Relaxed surfaces of BaPbAl4B4O14 (P-1)

Miller indices refer to the conventional cell with roughly a = 5.0 Å, b = 8.1 Å, c = 15.5 Å, alpha = 89.3°, beta = 86.0°, gamma = 83.6°. A slab's termination, or an adsorbate's site, needn't be the most stable one. Unless it was free, the lattice is the bulk crystal's, which may come from another functional.

A (001) slab (8 Al, 8 B, 2 Ba, 28 O and 2 Pb atoms), relaxed in r2SCAN:
48
Lattice="4.9567 0 0 0.9068 8.0872 0 0 0 30.9954" pbc="T T F"
Pb 4.865 2.118 8.131
O 3.233 0.68 9.161
O 1.539 3.523 9.156
O 0.815 0.599 9.564
O 3.953 3.575 9.637
B 2.117 0.403 9.914
O 5.355 6.14 9.892
B 2.634 3.739 9.954
Al 5.399 4.527 10.397
Al 5.225 7.762 10.351
O 3.416 7.913 11.111
O 2.202 4.237 11.174
O 0.059 0.022 11.989
O 4.671 4.353 12.051
Al 2.874 4.495 12.847
Al 2.709 7.779 12.799
B 4.543 0.408 13.239
B 5.083 3.825 13.272
O 2.717 6.141 13.374
O 3.247 0.465 13.602
O 1.41 3.739 13.683
O 0.65 0.519 14.094
O 3.989 3.599 14.052
Ba 0.701 6.164 15.403
Ba 2.345 2.061 15.592
O 4.014 4.627 16.943
O 2.396 7.707 16.902
O 1.635 4.486 17.312
O 4.756 7.76 17.393
O 0.328 2.084 17.621
B 2.919 4.4 17.724
B 3.459 7.817 17.756
Al 5.128 3.731 18.148
Al 0.337 0.446 18.197
O 3.332 3.872 18.944
O 2.08 0.116 19.006
O 0.844 3.988 19.822
O 4.586 0.313 19.884
Al 2.778 0.464 20.644
Al 2.604 3.699 20.598
B 5.369 4.486 21.041
O 2.647 2.085 21.103
B 0.928 7.822 21.081
O 4.05 4.65 21.359
O 2.231 7.626 21.432
O 1.507 4.702 21.839
O 4.77 7.546 21.835
Pb 3.137 6.107 22.865

A (01-1) slab (16 Al, 16 B, 4 Ba, 56 O and 4 Pb atoms), relaxed in r2SCAN:
96
Lattice="4.9567 0 0 -1.9762 17.4514 0 0 0 29.9094" pbc="T T F"
O -0.519 8.276 8.37
O -1.438 17.135 8.431
O 1.221 16.463 8.545
O 2.135 7.574 8.55
B 3.149 8.466 8.704
B 2.231 17.362 8.741
Al 0.906 8.708 9.374
O 2.633 9.599 9.401
Al 1.963 0.119 9.45
O 3.7 0.996 9.487
Pb -0.652 5.858 9.7
Ba 3.045 14.655 9.659
O 1.253 1.785 9.912
O 0.189 10.353 9.883
B 0.645 11.66 9.986
O 1.926 12.081 10.022
B 1.742 3.075 10.098
O 3.027 3.458 10.147
O -0.439 12.488 10.212
O 0.649 3.899 10.358
Al 3.351 10.961 10.363
Al 4.443 2.345 10.461
O 0.48 7.636 10.726
O -0.371 16.499 10.785
O 3.292 10.712 12.096
O 4.454 2.04 12.19
O 4.254 5.858 12.366
Al 0.498 7.416 12.435
O -1.53 14.666 12.447
Al -0.326 16.235 12.475
O 1.904 6.343 12.82
B 3.212 6.654 12.807
O 1.092 15.159 12.822
B 2.402 15.469 12.874
Pb 0.907 4.019 13.14
O 1.267 8.885 13.148
Ba 0.178 12.629 13.065
O 2.409 0.255 13.232
O 3.75 7.906 13.15
O 2.933 16.713 13.249
Al 3.101 9.605 13.42
Al 4.248 0.937 13.514
B 0.882 9.745 14.175
B 2.05 1.097 14.28
O -0.395 10.086 14.451
O 0.762 1.406 14.592
O 1.989 10.323 14.717
O 3.172 1.614 14.848
O 2.529 4.499 15.061
O 1.736 13.241 15.193
O -0.018 4.707 15.317
O -0.837 13.478 15.458
B 3.651 5.015 15.629
B 2.842 13.819 15.735
Al 1.453 5.175 16.395
Al 0.624 13.959 16.49
O 3.292 5.857 16.677
O 0.791 6.851 16.66
Pb -0.163 2.093 16.769
Ba 3.546 10.934 16.845
O 2.458 14.678 16.761
O -0.026 15.658 16.759
B 1.323 8.094 17.036
O 2.633 8.405 17.087
B 0.512 16.909 17.102
O 1.821 17.221 17.09
Al 4.05 7.329 17.434
O 1.447 0.255 17.543
O 0.298 8.898 17.462
Al -1.73 16.148 17.474
O 1.246 4.073 17.72
O 0.433 12.852 17.813
O 4.095 7.064 19.125
O -1.712 15.928 19.183
Al 1.258 3.768 19.448
Al 0.374 12.602 19.546
O 0.095 2.213 19.551
O -0.793 11.076 19.697
O 2.674 2.655 19.763
B 3.959 3.038 19.812
O 1.799 11.482 19.887
B 3.08 11.904 19.924
O 4.448 4.328 19.997
O -1.421 13.211 20.026
Pb 1.396 0.254 20.209
Ba 0.68 8.909 20.251
O 2.001 5.116 20.422
Al 3.737 5.994 20.459
O 1.092 13.965 20.508
Al 2.819 14.856 20.535
B 1.493 6.202 21.169
B 0.576 15.098 21.205
O 2.504 7.101 21.365
O 1.589 15.989 21.359
O 0.206 6.428 21.478
O -0.713 15.288 21.54

A (011) slab (16 Al, 16 B, 4 Ba, 56 O and 4 Pb atoms), relaxed in r2SCAN:
96
Lattice="4.9567 0 0 -0.1627 17.3873 0 0 0 29.7289" pbc="T T F"
O 1.138 2.529 8.189
O 1.543 11.306 8.208
O 3.87 10.659 8.305
B 2.169 1.717 8.539
O 3.453 2.096 8.485
B 2.577 10.459 8.517
O 1.661 0.608 9.246
O 2.008 9.368 9.237
Al 0.33 10.314 9.291
Al 4.934 1.623 9.353
Pb 1.621 13.309 9.561
Ba 2.309 4.422 9.683
O 3.779 6.668 9.97
B -0.053 7.454 9.996
O 4.195 0.067 10.062
O 1.205 6.968 10.113
O 4.544 8.797 10.087
O 3.278 15.321 10.059
B 4.4 16.107 10.08
O 0.712 15.646 10.204
Al 2.666 8.104 10.338
Al 2.191 16.776 10.367
O 0.112 2.834 10.628
O 0.399 11.573 10.561
O 2.492 8.419 12.051
O 2.055 17.142 12.08
Al -0.009 3.143 12.316
Al 0.211 11.888 12.262
O 1.7 13.005 12.417
O 1.461 4.238 12.532
O 3.83 4.614 12.562
O 3.335 11.196 12.567
B 2.971 12.548 12.56
O 4.089 13.32 12.588
O 3.13 2.481 12.728
B 2.732 3.814 12.681
Ba 0.518 6.708 13.072
Pb 0.796 15.255 13.179
Al 2.385 0.942 13.332
Al 2.62 9.663 13.259
O 0.903 10.645 13.341
O 0.673 1.869 13.412
B 0.416 9.617 14.144
B 0.172 0.843 14.213
O 4.08 9.249 14.265
O 3.829 0.531 14.358
O 1.475 8.883 14.594
O 1.249 0.108 14.669
O 2.152 6.035 15.135
O 2.378 14.81 15.06
O 4.754 14.387 15.37
O 4.504 5.668 15.464
B 3.455 14.074 15.516
B 3.211 5.301 15.585
O 2.954 13.048 16.317
O 2.724 4.273 16.388
Al 1.242 13.975 16.397
Al 1.007 5.255 16.47
Pb 2.668 17.05 16.55
Ba 3.109 8.209 16.657
B 0.895 11.104 17.048
O 0.497 12.436 17.001
O 4.495 1.597 17.141
B 0.656 2.37 17.169
O 0.292 3.722 17.162
O 4.754 10.303 17.167
O 2.166 10.68 17.197
O 1.927 1.913 17.312
Al 3.636 11.775 17.413
Al 3.416 3.03 17.467
O 1.41 15.163 17.649
O 1.135 6.499 17.677
O 3.515 12.084 19.101
O 3.228 3.345 19.168
Al 0.961 6.814 19.391
Al 1.273 15.529 19.362
O 2.752 16.659 19.525
O 4.039 6.121 19.641
O 2.422 7.949 19.616
B 4.022 16.198 19.649
B 3.68 7.464 19.733
O 4.389 14.85 19.667
O 0.186 16.984 19.67
O 4.805 8.25 19.759
Ba 1.318 10.495 20.046
Pb 2.006 1.609 20.168
Al 3.297 4.604 20.438
Al 3.65 13.294 20.376
O 1.619 5.549 20.492
O 1.966 14.31 20.483
B 1.05 4.458 21.212
O 0.175 12.822 21.244
B 1.458 13.201 21.189
O 4.713 4.259 21.424
O 2.084 3.611 21.521
O 2.489 12.389 21.539

A (10-2) slab (24 Al, 24 B, 6 Ba, 84 O and 6 Pb atoms), relaxed in r2SCAN with the first 58 atoms held:
144
Lattice="8.1379 0 0 1.2923 18.894 0 0 0 28.37" pbc="T T F"
Al 8.878 13.732 11.844
O 2.73 8.194 11.922
Al 0.871 4.633 11.976
Al 5.628 14.082 12.146
O 7.492 17.663 12.1
O 2.491 4.075 12.248
Al 4.355 7.655 12.202
O 7.253 13.543 12.426
Al 9.111 17.104 12.372
Al 1.105 8.006 12.504
Al 5.87 17.448 12.673
O 5.344 9.05 12.84
O 8.387 9.59 12.837
O 0.655 6.314 12.938
O 3.773 0.183 12.999
O 1.89 18.539 13.012
O 5.42 15.75 13.117
O 4.985 4.38 13.301
Ba 6.612 2.209 13.407
Pb 3.243 11.95 13.502
O 1.681 13.835 13.455
O 8.304 4.284 13.748
O 4.463 6.715 13.756
O 4.877 13.731 13.911
O 9.209 16.147 13.924
B 5.03 5.48 14.08
B 8.519 5.588 14.096
B 5.424 9.541 14.092
B 0.725 9.652 14.11
B 0.723 0.099 14.274
B 4.212 0.207 14.29
B 1.672 14.929 14.26
B 5.111 15.04 14.278
O 1.326 8.434 14.446
O 5.657 10.85 14.459
O 0.938 1.403 14.622
O 6.072 17.866 14.614
O 8.854 10.746 14.915
Pb 7.292 12.631 14.868
Ba 2.631 3.478 14.963
O 4.257 1.307 15.069
O 5.115 8.831 15.253
O 5.47 5.504 15.371
O 0.507 6.042 15.358
O 1.742 18.267 15.432
O 2.148 14.991 15.533
O 5.191 15.531 15.53
Al 4.664 7.132 15.697
O 3.282 11.038 15.944
Al 1.292 16.575 15.866
Al 1.424 7.477 15.998
O 6.752 1.612 16.122
Al 4.907 10.499 16.224
Al 6.18 16.926 16.168
O 3.043 6.918 16.27
Al 0.233 1.054 16.394
O 7.805 16.387 16.448
Al 1.657 10.849 16.526
O 1.724 4.98 7.814
O 6.244 14.207 7.975
Al 3.157 5.043 8.665
Al 8.411 5.063 8.732
O 4.186 6.409 8.833
Al 4.771 14.299 8.82
O 7.647 6.666 8.909
O 7.505 3.639 9.006
O 3.878 12.903 9.217
Al 7.395 14.476 9.196
O 4.161 15.915 9.18
O 8.413 15.907 9.165
O 4.098 1.399 9.425
Ba 7.343 18.623 9.521
O 0.825 10.837 9.635
O 3.692 3.787 9.684
Pb 2.625 9.386 9.68
O 7.748 1.433 9.913
O 8.288 13.189 9.935
B 4.308 2.548 10.042
B 4.66 6.766 10.046
B 7.746 2.779 10.053
B 8.274 6.826 10.096
B 0.91 12.017 10.244
B 4.977 16.154 10.234
B 9.189 16.221 10.239
O 0.907 5.655 10.42
O 4.08 10.838 10.447
B 4.115 12.194 10.371
O 5.05 8.016 10.455
O 5.873 14.987 10.471
O 1.535 17.452 10.551
Ba 1.945 0.631 10.873
O 8.269 7.911 10.912
Pb 6.689 9.783 10.875
O 5.051 17.254 10.992
O 4.514 5.971 11.198
O 4.943 2.736 11.256
O 8.083 3.276 11.316
O 1.633 12.271 11.392
O 1.122 15.409 11.375
O 4.512 12.881 11.517
Al 4.118 4.279 11.694
Al 5.124 1.408 16.676
O 6.023 11.7 16.853
O 1.274 9.172 16.995
O 8.902 12.31 16.978
O 1.16 2.411 17.054
O 4.3 2.951 17.114
O 6.021 18.61 17.172
O 5.484 7.326 17.378
Ba 7.297 5.056 17.497
Pb 3.846 14.798 17.495
O 2.266 16.67 17.458
O 0.862 7.128 17.819
O 0.198 0.032 17.95
O 4.662 9.594 17.899
O 6.455 13.743 17.923
O 5.484 16.565 17.915
B 6.42 12.387 17.999
B 1.345 8.36 18.131
B 5.558 8.427 18.136
B 1.487 12.564 18.126
B 1.496 2.908 18.317
B 4.935 3.138 18.328
B 2.261 17.755 18.274
B 5.875 17.815 18.324
O 2.247 11.392 18.435
O 1.494 4.254 18.457
O 5.55 1.9 18.686
O 1.572 13.743 18.735
Pb 7.91 15.195 18.69
Ba 3.192 5.957 18.849
O 5.144 4.288 18.945
O 2.121 8.674 19.205
O 6.374 8.666 19.19
Al 3.14 10.104 19.174
O 6.657 11.678 19.153
O 1.737 2.048 19.364
Al 5.764 10.282 19.55
O 2.888 17.915 19.461
O 6.349 18.172 19.537
Al 0.832 0.624 19.638
Al 6.086 0.644 19.705
O 4.291 10.374 20.395
O 7.518 0.707 20.556

A (010) slab (24 Al, 24 B, 6 Ba, 84 O and 6 Pb atoms), relaxed in r2SCAN:
144
Lattice="4.9567 0 0 -1.0695 15.4283 0 0 0 41.3426" pbc="T T F"
B 0.88 13.165 8.511
O 2.18 13.497 8.475
O 0.368 11.852 8.634
O -0.322 9.279 8.717
O -0.134 14.046 8.707
O 2.252 8.784 8.812
B 3.336 9.628 8.771
O 2.874 10.958 8.835
Al 1.138 10.307 9.118
Al 3.625 12.646 9.113
Pb 0.7 7.72 10.405
Ba 1.542 15.014 10.697
O 3.468 12.958 10.83
O 1.056 9.96 10.865
O 4.028 1.425 11.915
O 4.1 5.701 12.02
O 1.452 1.699 12.105
B 0.188 2.144 12.251
B 2.805 5.447 12.252
O 1.756 6.346 12.257
Al 3.656 12.641 12.509
O 2.253 4.194 12.586
Al 1.186 10.288 12.567
Al 2.899 2.534 12.902
O -0.196 3.289 12.943
Al 0.522 4.991 12.946
O -0.55 11.035 12.916
O 1.928 11.871 12.992
O 0.189 13.576 13.025
O 2.661 9.37 13.104
B 3.955 9.728 13.131
O 0.097 8.901 13.23
B 1.471 13.169 13.161
O 2.538 14.021 13.215
O 2.711 1.976 14.545
O 0.453 5.523 14.599
Pb 1.775 7.681 14.622
Ba 0.441 0.098 14.674
O 3.458 9.093 16.046
O 1.076 13.919 16.123
Al 2.697 2.582 16.18
Al 0.258 5.036 16.248
O 0.897 9.378 16.243
O 3.393 4.26 16.279
B 2.149 13.087 16.29
O 3.441 13.475 16.253
B -0.384 9.794 16.384
O 0.95 3.402 16.551
O 1.688 11.849 16.723
B 0.479 2.155 16.935
B 3.013 5.459 16.897
O 1.545 1.305 17.034
O 4.144 1.768 16.953
Al 2.367 10.204 17.012
O 4.192 10.996 16.998
Al -0.063 12.671 17.026
O 1.726 5.857 17.072
O 4.128 6.177 17.197
O -0.014 13.303 18.649
Ba 2.062 15.228 18.591
Pb 0.829 7.478 18.711
O 2.213 9.667 18.657
O 4.718 1.384 20.091
O -0.215 5.719 20.207
O 2.362 6.27 20.205
O 2.139 1.668 20.316
B 3.435 5.413 20.321
Al 2.258 10.281 20.273
O 2.982 11.952 20.299
Al -0.142 12.738 20.288
B 0.869 2.112 20.411
O 0.526 11.081 20.628
O 2.939 4.167 20.715
B 2.596 13.135 20.932
O 0.482 3.295 21.044
B 0.029 9.835 21.022
O 1.326 13.58 21.026
Al 3.607 2.51 21.055
Al 1.207 4.966 21.07
O 1.103 8.977 21.137
O 3.679 9.529 21.135
O 3.703 13.863 21.251
Pb 2.636 7.77 22.632
O 3.478 1.944 22.694
O 1.252 5.58 22.686
Ba 1.403 0.019 22.752
O 4.293 9.07 24.145
Al 3.527 2.577 24.316
O 4.229 4.251 24.344
Al 1.097 5.043 24.33
O 1.739 9.39 24.27
O 1.919 13.943 24.308
B 0.452 9.788 24.446
B 2.985 13.093 24.408
O -0.679 13.479 24.39
O 1.777 3.398 24.62
O 2.514 11.846 24.792
B 3.849 5.453 24.959
O 0.023 1.772 25.089
B 1.316 2.161 25.053
O 2.568 5.87 25.1
Al 3.206 10.211 25.094
O 0.072 10.987 25.064
O 2.388 1.329 25.22
Al 0.768 12.666 25.162
O 0.006 6.154 25.296
Pb 1.689 7.566 26.721
O 3.011 9.725 26.744
Ba 3.023 15.149 26.668
O 0.754 13.272 26.797
O 0.926 1.226 28.127
O 3.368 6.346 28.112
B 1.994 2.078 28.182
B 4.466 5.52 28.211
O 0.804 5.878 28.239
O 3.275 1.672 28.318
O 1.536 3.377 28.35
O 4.014 4.212 28.427
Al 2.942 10.257 28.397
O 3.66 11.959 28.4
Al 0.565 12.714 28.441
Al 4.765 2.606 28.833
Al 2.278 4.96 28.776
O 1.212 11.053 28.757
O 1.708 8.901 29.086
B 0.659 9.8 29.091
B 3.277 13.103 29.091
O 2.013 13.548 29.237
O -0.635 9.547 29.323
O -0.563 13.823 29.427
O -0.004 2.289 30.513
O 2.408 5.288 30.478
Ba 1.922 0.234 30.646
Pb 2.764 7.527 30.938
Al -0.161 2.601 32.229
Al 2.327 4.94 32.225
O 0.591 4.29 32.507
O 1.213 6.463 32.53
O 3.598 1.201 32.636
B 0.128 5.619 32.572
O 3.786 5.968 32.625
O 3.097 3.395 32.708
B 2.584 2.083 32.831
O 1.285 1.75 32.867

A (211) slab (40 Al, 40 B, 10 Ba, 140 O and 10 Pb atoms), relaxed in r2SCAN:
240
Lattice="16.477 0 0 -7.902 15.4888 0 0 0 27.7776" pbc="T T F"
O 4.732 4.461 7.839
Pb 2.401 8.911 7.883
O 1.6 12.232 7.944
O 9.746 11.969 8.003
O -2.773 14.825 8.064
O -4.519 11.014 8.328
O -1.401 11.326 8.28
O 14.119 4.427 8.475
B 4.993 5.505 8.505
O 1.817 6.878 8.495
O 3.797 13.127 8.538
O 6.864 13.095 8.524
B 10.626 11.139 8.621
B 2.43 13.102 8.606
Al 0.228 11.439 8.708
Ba 7.303 0.374 8.783
O 9.312 2.117 8.778
O 8.389 6.273 8.792
Al 8.539 12.935 8.787
O 11.439 5.996 8.917
O 2.601 2.718 8.983
O -0.461 3.031 9.046
Al 4.203 3.198 9.023
Al -2.963 11.469 8.999
B 14.678 3.382 9.134
Al 13.049 5.56 9.245
O 4.042 9.519 9.177
Al 5.35 12.852 9.312
B -3.066 14.421 9.267
O 5.188 6.411 9.354
O 0.98 9.918 9.421
Al 9.843 5.744 9.545
O 1.81 14.055 9.453
O -7.197 14.467 9.477
Al 1.151 3.397 9.638
O 5.602 2.265 9.66
B 1.368 6.442 9.659
O 10.138 10.328 9.691
Pb 7.524 7.939 9.766
O -3.03 13.062 9.763
B 9.286 2.779 9.92
Ba 11.333 0.661 10.033
O 13.883 2.596 10.009
O 1.484 5.073 10.083
O -2.528 6.922 10.066
O 9.744 4.088 10.225
B 4.667 10.067 10.196
O 5.372 11.307 10.188
Pb 11.744 8.728 10.339
O -3.041 15.177 10.449
O -3.055 10.463 10.526
O 0.594 11.878 10.464
O 4.707 4.09 10.607
B 1.208 10.603 10.611
O 8.962 12.513 10.563
B -6.914 13.779 10.631
Ba 15.564 0.691 10.721
O 5.346 14.073 10.695
O 0.96 7.142 10.783
B 5.542 2.949 10.858
O 13.255 4.974 10.996
Al 1.055 13.564 11.014
O 9.681 6.813 11.05
O -0.529 14.29 11.131
O 9.091 2.15 11.154
O 1.006 2.531 11.23
Al 4.969 5.8 11.184
B -2.482 6.164 11.198
Al 9.35 10.873 11.259
Al -2.224 13.776 11.349
O 4.916 9.538 11.456
Al 13.329 3.295 11.638
O 6.34 6.954 11.662
O 1.795 10.203 11.739
O 7.791 10.235 11.669
O -6.317 14.287 11.729
O 3.487 6.37 11.807
B -2.694 10.833 11.781
O 11.74 2.626 11.889
Al 1.799 5.947 11.865
Al 6.169 10.809 11.944
Al 10.173 3.437 12.015
B 5.724 13.778 11.972
O 2.066 14.928 11.968
O 5.944 2.572 12.082
O -2.218 12.106 12.11
Ba 3.386 0.888 12.186
O 10.553 9.675 12.162
B 9.88 6.354 12.307
O -1.855 6.444 12.36
Pb -0.391 8.413 12.369
O 6.209 12.569 12.433
B 1.196 3.066 12.456
O 1.865 12.774 12.545
O 14.478 2.133 12.564
O 10.44 5.126 12.61
O 1.536 4.377 12.714
O 5.85 5.08 12.75
O 10.134 11.796 12.77
B 6.379 6.354 12.906
O -2.663 10.031 12.884
O -2.649 14.593 12.927
B 2.339 14.027 12.959
O 5.805 14.721 12.976
Ba 7.854 0.82 13.121
B 10.7 10.574 13.176
O 1.231 6.896 13.348
Pb 4.05 8.446 13.32
Al 1.564 11.16 13.301
O 13.842 4.133 13.355
Al -6.474 13.512 13.383
O 9.646 7.04 13.487
O 1.316 2.323 13.598
O 9.508 2.877 13.621
B 14.533 2.971 13.644
O -0.067 10.718 13.615
Al 5.577 3.577 13.673
O 5.755 10.257 13.697
Al -1.655 11.356 13.806
O 3.918 3.188 13.865
O 8.439 14.022 13.912
Al -2.465 5.855 13.972
O 6.602 6.954 14.08
Al 6.78 13.633 14.105
B -2.176 14.239 14.133
O 12.424 6.492 14.163
O 2.849 14.333 14.156
O -5.436 14.888 14.18
O 2.711 10.17 14.291
Al 2.354 3.698 14.395
O 11.126 10.314 14.43
O -1.485 13.077 14.423
Al 10.793 6.05 14.476
Pb 8.307 8.764 14.458
B 1.657 6.636 14.601
Ba 12.405 0.902 14.656
O 6.552 2.489 14.802
B 10.018 3.183 14.819
O 15.006 2.618 14.85
O -1.456 7.179 14.894
B 5.978 10.856 14.872
O 2.223 5.414 15.008
O 6.508 12.13 15.027
O -5.656 12.833 15.064
O 10.492 4.436 15.233
O 1.917 12.085 15.168
O -2.121 15.077 15.213
O 6.149 4.641 15.345
B -5.316 14.144 15.321
Pb -3.728 8.797 15.409
O -2.265 10.766 15.418
B 2.477 10.857 15.47
Ba 0.397 0.833 15.591
O 1.804 7.535 15.615
O -1.902 5.105 15.668
O 6.413 14.638 15.696
O 10.291 2.282 15.809
B 6.633 3.433 15.806
Al 6.188 6.401 15.833
Al 2.184 13.773 15.763
Al 10.558 11.263 15.913
O 0.617 14.584 15.889
O 2.197 2.924 16.049
B -1.426 6.377 15.997
O 10.562 7.007 16.039
O 8.87 10.84 15.97
O 4.566 6.975 16.109
O 6.017 10.256 16.116
Al -0.972 13.916 16.139
O 7.441 7.672 16.322
Al 14.581 3.434 16.428
Al 3.007 6.337 16.519
O -5.126 14.679 16.548
O 12.886 2.92 16.647
B -1.638 11.046 16.58
Al 7.388 11.411 16.593
O 3.266 15.06 16.623
O 2.676 10.397 16.728
Al 11.302 3.646 16.764
O -0.898 12.236 16.782
B 6.815 14.261 16.92
O -5.08 10.068 16.995
Ba 4.695 1.03 17.057
O 7.011 3.137 17.082
B 2.794 3.431 17.147
O 3.395 4.697 17.214
B 11.15 6.607 17.166
O 7.65 13.12 17.171
O 15.398 2.033 17.329
O 11.763 5.332 17.314
O -1.065 6.747 17.251
Pb 0.613 8.482 17.439
O 6.985 5.903 17.59
B 7.69 7.143 17.582
O 2.613 13.123 17.553
Ba 8.926 1.06 17.744
O -1.592 10.288 17.712
O -5.604 12.138 17.694
O -1.526 14.614 17.769
B 3.072 14.431 17.858
O -1.09 4.148 18.015
Pb 4.833 9.271 18.011
O 2.219 6.883 18.086
B -5.488 10.768 18.119
Al -5.271 13.813 18.14
O 6.755 14.945 18.117
Al 2.514 11.466 18.232
O 3.077 2.743 18.301
O 10.547 3.155 18.324
O 11.377 7.292 18.357
O 7.169 10.799 18.423
B -1.054 2.789 18.511
Al 7.007 4.358 18.466
Al -0.692 11.65 18.533
O 8.315 7.691 18.6
B -2.321 13.828 18.644
O -3.659 14.179 18.731
Al -1.157 5.741 18.778
Al 8.154 14.012 18.755
O -6.721 14.492 18.795
O 0.918 11.214 18.861
Ba 12.956 1.347 18.994
Al 3.818 4.275 18.991
O 3.968 10.937 18.986
O 3.045 15.093 19
Al 12.129 5.772 19.069
O 8.56 4.083 19.239
B 9.927 4.109 19.171
B 1.731 6.071 19.157
O 5.493 4.116 19.253
O 10.54 10.332 19.282
B 7.364 11.705 19.273
O -1.762 12.783 19.303
O 0.399 6.197 19.449
O -2.719 5.884 19.497
O 15.13 2.386 19.714
O 10.757 4.978 19.834
O 2.611 5.241 19.774
Pb 9.956 8.299 19.895
O 7.626 12.749 19.939

A (102) slab (24 Al, 24 B, 6 Ba, 84 O and 6 Pb atoms), relaxed in r2SCAN with the first 52 atoms held:
144
Lattice="8.1379 0 0 -0.9168 17.7597 0 0 0 28.1443" pbc="T T F"
O 6.387 10.603 11.637
Al 4.766 9.994 11.686
Al 0.187 6.731 12.247
O 2.126 15.157 12.228
Al 3.748 15.766 12.179
O 6.701 6.125 12.323
Pb 6.739 3.526 12.53
Al 0.507 15.639 12.619
O 5.344 1.407 12.706
Al 5.075 6.607 12.692
O 0.786 10.149 12.818
Ba 2.266 12.444 12.837
O 0.409 17.451 12.829
O 4.968 8.412 12.886
O 1.128 5.316 13.023
O 4.621 14.332 12.95
O 4.325 4.859 13.122
O -0.198 13.886 13.052
O 0.249 1.638 13.195
O 3.96 10.388 13.299
O 4.198 16.888 13.53
O 0.638 7.841 13.596
B 5.424 0.481 13.682
B 0.725 0.511 13.79
B 0.911 9.197 13.763
B 4.4 9.229 13.868
B 4.666 14.092 14.277
B 1.12 5.05 14.354
B 0.017 14.123 14.381
B 4.558 5.08 14.463
O 0.29 15.48 14.549
O 4.867 6.433 14.615
O 5.105 12.933 14.845
O 1.595 3.923 14.95
O 5.657 0.702 15.023
O 0.716 0.245 15.121
O 1.126 9.435 15.092
O 4.445 8.988 15.194
O 0.519 5.87 15.315
Ba 6.8 10.877 15.308
O 0.142 13.172 15.327
O 4.098 14.908 15.258
O 4.638 4.154 15.438
Al 0.421 7.681 15.526
Al 3.99 16.714 15.452
Pb 3.243 2.035 15.614
O 2.365 17.196 15.822
O 6.939 8.164 15.917
Al 0.74 16.589 15.897
Al 5.318 7.554 15.965
O 2.679 12.717 16.507
Al 4.3 13.327 16.458
Pb 7.733 5.121 7.628
O 2.651 0.473 7.793
O 5.848 8.972 7.862
O 4.945 2.317 8.34
O 0.031 10.666 8.328
Al 4.217 0.767 8.362
Al 7.421 9.127 8.437
O 4.223 16.972 8.41
Al 1.107 0.462 8.508
O 0.224 1.952 8.47
O 0.159 7.495 8.47
Ba 1.93 14.607 8.461
Al 4.325 9.127 8.619
O 3.566 10.682 8.613
O 0.086 13.04 8.741
O -0.356 16.487 8.691
O 6.165 4.331 8.887
O 3.484 7.536 8.939
O 0.877 4.162 9.128
B 0.283 11.761 9.118
B 5.453 3.247 9.214
O 3.629 13.016 9.262
B 0.384 2.919 9.436
B 3.655 11.685 9.55
B 0.394 7.622 9.806
B 4.145 16.948 9.757
B -0.229 16.603 10.055
O 4.348 0.327 10.23
B 4.007 7.553 10.191
O 1.123 0.163 10.326
O -0.212 8.794 10.294
O 4.648 8.796 10.396
O 0.628 11.562 10.485
O 5.158 3.06 10.604
Ba 6.153 13.364 10.632
O 4.496 15.97 10.623
O 0.961 6.783 10.698
O 0.162 2.628 10.788
O 3.889 11.366 10.902
Pb 2.58 4.633 11.045
O -0.351 15.644 10.992
O 4.032 6.611 11.177
Al 4.311 1.705 11.326
Al -0.136 10.248 11.309
Al 1.136 1.353 11.656
O 2.706 2.103 11.708
O 7.277 3.458 16.437
Al 0.709 4.207 16.489
Al 5.671 3.856 16.819
Al 1.063 13.073 16.835
O 5.033 16.709 16.968
Pb 7.402 0.927 17.099
O 1.278 7.676 17.152
O 5.176 11.954 17.243
O 1.683 2.933 17.356
O -0.033 16.537 17.446
O 4.824 2.501 17.54
O 4.57 7.35 17.521
Ba 2.913 9.957 17.512
O 0.3 11.759 17.66
O 4.417 14.524 17.748
O 0.722 5.398 17.818
O 5.634 5.234 17.914
O 1.14 14.526 17.85
B 5.058 15.768 17.954
B 1.157 6.717 18.089
B 0.534 15.698 18.339
B 4.921 6.373 18.387
B 5.41 11.636 18.594
B 1.461 2.642 18.709
B 4.529 2.314 18.93
O 5.437 10.304 18.882
O 0.968 1.399 19.016
B 0.645 11.559 19.027
O 5.581 15.784 19.205
O 3.818 1.23 19.257
O 0.841 10.281 19.403
O 1.284 6.833 19.453
O 5.499 12.639 19.532
Al 4.74 14.193 19.526
Al 0.738 5.099 19.636
O 1.62 3.609 19.674
O 4.842 6.348 19.734
Ba 7.135 8.714 19.683
Al 1.644 14.193 19.707
O 0.768 15.825 19.674
O 5.037 3.243 19.805
Al 5.765 4.794 19.783
O 0.897 12.654 19.817
O 3.218 14.349 20.283
O 7.332 5.088 20.351
Pb 2.25 0.44 20.517
